Relaxed structures: Fm-3m Ca(111) on F-43m BAs(111)A

3 cells of Ca(111) on 4 of BAs(111)A, with [11-2] along [10-1]; the film is strained by −0.6% and −0.6% in the plane and +0.2% along its normal. The learned potential PET-MAD placed the film on the substrate, for up to three pairs of terminations. DFT then relaxed up to 6 Å on each side of the interface, with the rest of the substrate held and the rest of the film rigid, and the same atoms of each slab alone.

The interface (As32B32Ca12), relaxed in r2SCAN+rVV10:
76
Lattice="6.7606 0 0 3.3803 5.8548 0 0 0 44.8" pbc="T T F"
As 1.729 0.989 6.533
As 5.045 1.001 6.534
As 3.383 3.866 6.534
B 3.382 1.95 7.523
B 6.767 1.071 7.705
B 4.311 5.318 7.707
B 9.213 5.317 7.705
As 6.762 1.909 9.594
As 3.379 1.951 9.567
As 5.034 4.903 9.594
As 8.489 4.901 9.594
B 3.38 0.003 10.251
B 1.695 2.923 10.252
B 5.065 2.924 10.252
B 0 0 10.406
As 0 0 12.367
As 3.38 0 12.367
As 1.69 2.927 12.367
As 5.07 2.927 12.367
B 1.69 0.976 13.057
B 5.07 0.976 13.057
B 3.38 3.903 13.057
B 6.761 3.903 13.057
As 1.69 0.976 15.127
As 5.07 0.976 15.127
As 3.38 3.903 15.127
As 6.761 3.903 15.127
B 3.38 1.952 15.817
B 6.761 1.952 15.817
B 5.07 4.879 15.817
B 8.451 4.879 15.817
As 3.38 1.952 17.887
As 6.761 1.952 17.887
As 5.07 4.879 17.887
As 8.451 4.879 17.887
B 0 0 18.577
B 3.38 0 18.577
B 1.69 2.927 18.577
B 5.07 2.927 18.577
As 0 0 20.647
As 3.38 0 20.647
As 1.69 2.927 20.647
As 5.07 2.927 20.647
B 1.69 0.976 21.337
B 5.07 0.976 21.337
B 3.38 3.903 21.337
B 6.761 3.903 21.337
As 1.694 0.978 23.398
As 5.058 0.981 23.4
As 3.377 3.921 23.41
As 6.76 3.894 23.431
B 6.757 1.912 24.078
B 3.373 1.97 24.078
B 5.071 4.895 24.09
B 8.447 4.901 24.098
As 6.758 1.964 26.172
As 3.366 2.054 26.16
As 5.084 4.906 26.175
As 8.428 4.912 26.192
B 5.094 2.978 26.827
B 8.396 2.992 26.837
B 3.368 0.103 26.883
B 3.392 5.779 26.98
Ca 4.99 1.234 28.655
Ca 1.874 1.356 28.734
Ca 6.67 4.089 28.654
As 3.458 5.087 29.263
Ca 3.53 3.44 31.609
Ca 6.878 1.35 31.854
Ca 6.911 5.398 32.02
Ca 2.391 1.474 35.061
Ca 5.771 3.425 35.061
Ca 9.152 5.377 35.061
Ca 4.641 1.476 38.211
Ca 8.021 3.428 38.211
Ca 4.641 5.38 38.211

The strained slab of Fm-3m Ca(111) alone (Ca12), relaxed in r2SCAN+rVV10:
12
Lattice="6.7606 0 0 3.3803 5.8548 0 0 0 23.04" pbc="T T F"
Ca 4.604 1.63 6.785
Ca 7.986 3.581 6.782
Ca 4.605 5.532 6.782
Ca 6.85 1.627 9.912
Ca 3.471 3.58 9.912
Ca 6.85 5.531 9.912
Ca 2.345 1.628 13.108
Ca 5.726 3.58 13.108
Ca 9.106 5.532 13.108
Ca 4.595 1.631 16.258
Ca 7.975 3.583 16.258
Ca 4.595 5.534 16.258

The interface (As32B32Ca12), relaxed in r2SCAN+rVV10:
76
Lattice="6.7606 0 0 3.3803 5.8548 0 0 0 46.08" pbc="T T F"
B 6.76 1.955 6.907
As 3.384 3.907 7.376
As 1.657 1.001 7.662
As 5.11 0.999 7.657
As 6.763 3.866 7.664
B 3.383 2.045 8.258
B 4.994 4.836 8.259
B 8.534 4.835 8.257
B 6.766 1.957 8.661
As 3.384 1.963 10.39
As 5.066 4.878 10.39
As 8.46 4.877 10.39
As 6.762 1.953 10.599
B 3.382 0.001 11.091
B 1.716 2.942 11.137
B 5.048 2.944 11.137
B 3.382 5.826 11.138
As 0 0 13.194
As 3.38 0 13.194
As 1.69 2.927 13.194
As 5.07 2.927 13.194
B 1.69 0.976 13.884
B 5.07 0.976 13.884
B 3.38 3.903 13.884
B 6.761 3.903 13.884
As 1.69 0.976 15.954
As 5.07 0.976 15.954
As 3.38 3.903 15.954
As 6.761 3.903 15.954
B 3.38 1.952 16.645
B 6.761 1.952 16.645
B 5.07 4.879 16.645
B 8.451 4.879 16.645
As 3.38 1.952 18.715
As 6.761 1.952 18.715
As 5.07 4.879 18.715
As 8.451 4.879 18.715
B 0 0 19.404
B 3.38 0 19.404
B 1.69 2.927 19.404
B 5.07 2.927 19.404
As 0 0 21.474
As 3.38 0 21.474
As 1.69 2.927 21.474
As 5.07 2.927 21.474
B 1.69 0.976 22.164
B 5.07 0.976 22.164
B 3.38 3.903 22.164
B 6.761 3.903 22.164
As 1.687 0.974 24.235
As 5.075 0.976 24.236
As 3.379 3.909 24.236
As 6.761 3.904 24.236
B 3.38 1.953 24.883
B 6.763 1.959 24.932
B 5.074 4.876 24.932
B 8.444 4.88 24.93
As 3.382 1.956 26.947
As 6.775 1.954 27.006
As 5.07 4.882 27.006
As 8.446 4.887 27.002
B 3.377 0.034 27.712
B 1.723 2.93 27.711
B 5.052 2.908 27.711
Ca 6.745 0.001 29.138
Ca 6.756 3.909 29.463
Ca 3.377 1.96 29.758
Ca 2.184 0.03 32.826
Ca 5.658 1.986 32.825
Ca 8.999 4.016 32.818
Ca 4.482 0.065 36.007
Ca 7.863 2.017 36.007
Ca 4.482 3.968 36.007
Ca 6.732 0.068 39.156
Ca 3.352 2.019 39.156
Ca 6.732 3.971 39.156
